Relaxed surfaces of CaInGe2Te4 (R-3m)

Miller indices refer to the conventional cell with roughly a = 4.3 Å, c = 43.4 Å. A slab's termination, or an adsorbate's site, needn't be the most stable one. Unless it was free, the lattice is the bulk crystal's, which may come from another functional.

A (01-18) slab (4 Ca, 8 Ge, 4 In and 16 Te atoms), relaxed in r2SCAN with the first 16 atoms held:
32
Lattice="4.3173 0 0 0 17.5793 0 0 0 24.4227" pbc="T T F"
Ge 0 0.395 10.626
Te 2.159 2.539 10.589
Te 2.159 11.388 10.63
Ca 0 4.856 10.672
Ge 0 9.317 10.717
In 0 13.646 10.672
Te 2.159 15.903 10.713
Te 2.159 7.173 10.754
Te 0 0.418 13.669
Te 0 9.267 13.71
Ge 2.159 15.854 13.706
Ca 2.159 2.735 13.751
Te 0 5.052 13.833
Ge 2.159 7.196 13.797
In 2.159 11.525 13.751
Te 0 13.783 13.793
Te 0 4.743 7.525
Te 0 0.475 7.637
Te 0 13.561 7.64
Ca 2.159 7.034 7.688
In 2.159 15.854 7.749
Ge 2.159 2.602 7.808
Te 0 9.326 7.752
Ge 2.159 11.495 7.845
Ge 0 4.989 16.615
Ge 0 13.676 16.577
Ca 0 0.557 16.734
In 0 9.317 16.673
Te 2.159 15.845 16.671
Te 2.159 7.116 16.785
Te 2.159 11.61 16.782
Te 2.159 2.848 16.898

A (0 1 -1 11) slab (8 Ca, 16 Ge, 8 In and 32 Te atoms), relaxed in r2SCAN:
64
Lattice="8.6346 0 0 2.1586 19.9391 0 0 0 25.8797" pbc="T T F"
In 8.651 15.881 7.353
Te 6.475 18.091 7.824
Te 2.188 18.063 7.853
Ge 8.678 19.824 8.336
Ge 2.181 0.429 8.447
Te 4.287 2.436 8.405
Te 8.682 2.403 8.374
Ca 2.152 4.591 8.9
Ca 6.504 4.565 8.936
Te 8.609 6.879 9.246
Te 4.371 6.848 9.266
Ge 6.564 8.67 9.694
Ge 2.113 9.134 9.731
Te 4.182 11.143 9.974
Te 8.715 11.105 9.983
In 6.464 13.326 10.316
In 2.15 13.249 10.495
Te 8.73 15.413 10.524
Ge 2.161 17.447 10.492
Ge 6.456 17.626 10.46
Te 4.245 15.438 10.578
Te 8.626 19.616 11.163
Te 4.357 19.666 11.174
Ca 4.348 1.996 11.481
Ca 8.626 1.98 11.45
Te 2.164 4.271 11.991
Te 6.497 4.275 12.032
Ge 4.299 6.203 12.038
Ge 8.661 6.139 12.359
Te 2.173 8.528 12.451
Te 6.489 8.517 12.49
In 4.342 10.612 12.929
In 8.61 10.645 12.95
Te 2.144 12.729 13.429
Te 6.462 12.74 13.39
Ge 4.291 15.118 13.521
Ge 8.653 15.054 13.841
Te 6.455 16.982 13.848
Te 2.153 16.986 13.889
Ca 4.326 19.277 14.429
Ca 8.604 19.261 14.399
Te 4.325 1.641 14.717
Te 8.595 1.591 14.706
Te 8.707 5.819 15.301
Ge 6.496 3.631 15.42
Ge 2.156 3.81 15.388
Te 4.221 5.844 15.356
In 2.168 8.008 15.384
In 6.488 7.931 15.564
Te 8.77 10.114 15.905
Te 4.237 10.152 15.897
Ge 2.205 12.123 16.148
Ge 6.388 12.587 16.185
Te 4.343 14.378 16.633
Te 8.581 14.409 16.614
Ca 6.448 16.692 16.944
Ca 2.166 16.666 16.98
Ge 8.612 0.888 17.432
Ge 4.274 1.433 17.543
Te 8.665 18.821 17.475
Te 4.27 18.854 17.505
Te 2.13 3.194 18.027
Te 6.477 3.166 18.055
In 4.301 5.376 18.527

A (01-15) slab (6 Ca, 12 Ge, 6 In and 24 Te atoms), relaxed in r2SCAN:
48
Lattice="8.6346 0 0 2.1586 15.7625 0 0 0 25.3229" pbc="T T F"
In 6.465 4.271 7.362
Te 8.685 2.045 8.102
Te 4.387 2.079 8.103
Ge 1.967 0.002 8.628
Ge 6.464 0.308 8.562
Te 2.233 13.637 8.948
Te 6.519 13.626 8.923
Ca 4.374 11.439 9.37
Ca 8.681 11.446 9.352
Te 2.203 9.159 9.555
Te 6.533 9.164 9.553
Ge 4.147 7.178 10.236
Ge 8.488 7.195 10.222
Te 6.516 4.997 10.436
Te 2.199 5.002 10.491
In 4.299 2.981 10.827
In 8.652 3.003 10.82
Te 2.141 0.57 11.381
Te 6.49 0.605 11.377
Ge 6.479 14.334 11.579
Ge 2.134 14.357 11.771
Te 4.337 12.159 12.395
Te 8.653 12.156 12.38
Ca 2.159 9.85 12.661
Ca 6.476 9.85 12.661
Te 4.299 7.544 12.943
Te 8.614 7.541 12.928
Ge 2.184 5.344 13.552
Ge 6.473 5.366 13.744
Te 4.303 3.332 13.946
Te 8.652 3.367 13.942
In 2.142 0.935 14.503
In 6.494 0.956 14.496
Te 2.118 14.698 14.832
Te 6.436 14.703 14.887
Ge 4.464 12.505 15.101
Ge 8.805 12.522 15.087
Te 2.115 10.541 15.768
Te 6.419 10.536 15.77
Ca 4.271 8.254 15.971
Ca 8.578 8.261 15.953
Te 2.084 6.064 16.375
Te 6.432 6.074 16.4
Ge 8.827 3.936 16.695
Ge 4.329 3.63 16.761
Te 2.109 1.893 17.221
Te 6.406 1.859 17.22
In 6.487 15.429 17.961

A (01-12) slab (6 Ca, 12 Ge, 6 In and 24 Te atoms), relaxed in r2SCAN:
48
Lattice="8.6346 0 0 0 14.6914 0 0 0 26.1013" pbc="T T F"
Ge 6.491 3.17 7.819
Ge 0.028 10.507 7.817
Te 8.609 1.479 8.341
Te 4.35 1.536 8.446
Te 6.727 8.658 8.386
Te 2.04 8.763 8.382
In 4.341 6.616 9.149
Ca 2.207 14.121 9.387
Ca 6.46 14.155 9.407
In 0.094 6.878 9.605
Te 1.996 4.687 10.035
Te 4.325 11.937 10.148
Te 6.562 4.613 10.168
Te 0.03 12.017 10.171
Ge 0.069 2.726 10.858
Ge 2.346 9.988 10.936
Ge 6.456 9.774 10.992
Ge 4.384 2.478 11.112
Te 4.335 8.068 11.937
Te 2.166 0.882 12.095
Te 6.458 0.859 12.16
Te 8.606 8.106 12.184
In 2.18 5.912 12.779
Ca 0 13.423 13.051
Ca 4.317 13.423 13.051
In 6.454 6.242 13.323
Te 0.029 4.048 13.917
Te 2.176 11.295 13.941
Te 6.469 11.272 14.006
Te 4.3 4.086 14.164
Ge 4.251 9.676 14.989
Ge 2.179 2.38 15.109
Ge 6.289 2.166 15.165
Ge 8.566 9.428 15.244
Te 8.604 0.137 15.93
Te 2.072 7.541 15.934
Te 4.31 0.217 15.953
Te 6.638 7.468 16.067
In 8.54 5.276 16.496
Ca 2.175 12.691 16.694
Ca 6.428 12.725 16.714
In 4.293 5.538 16.953
Te 6.594 3.391 17.72
Te 1.907 3.496 17.715
Te 4.284 10.618 17.655
Te 0.026 10.676 17.76
Ge 8.606 1.647 18.284
Ge 2.144 8.984 18.283
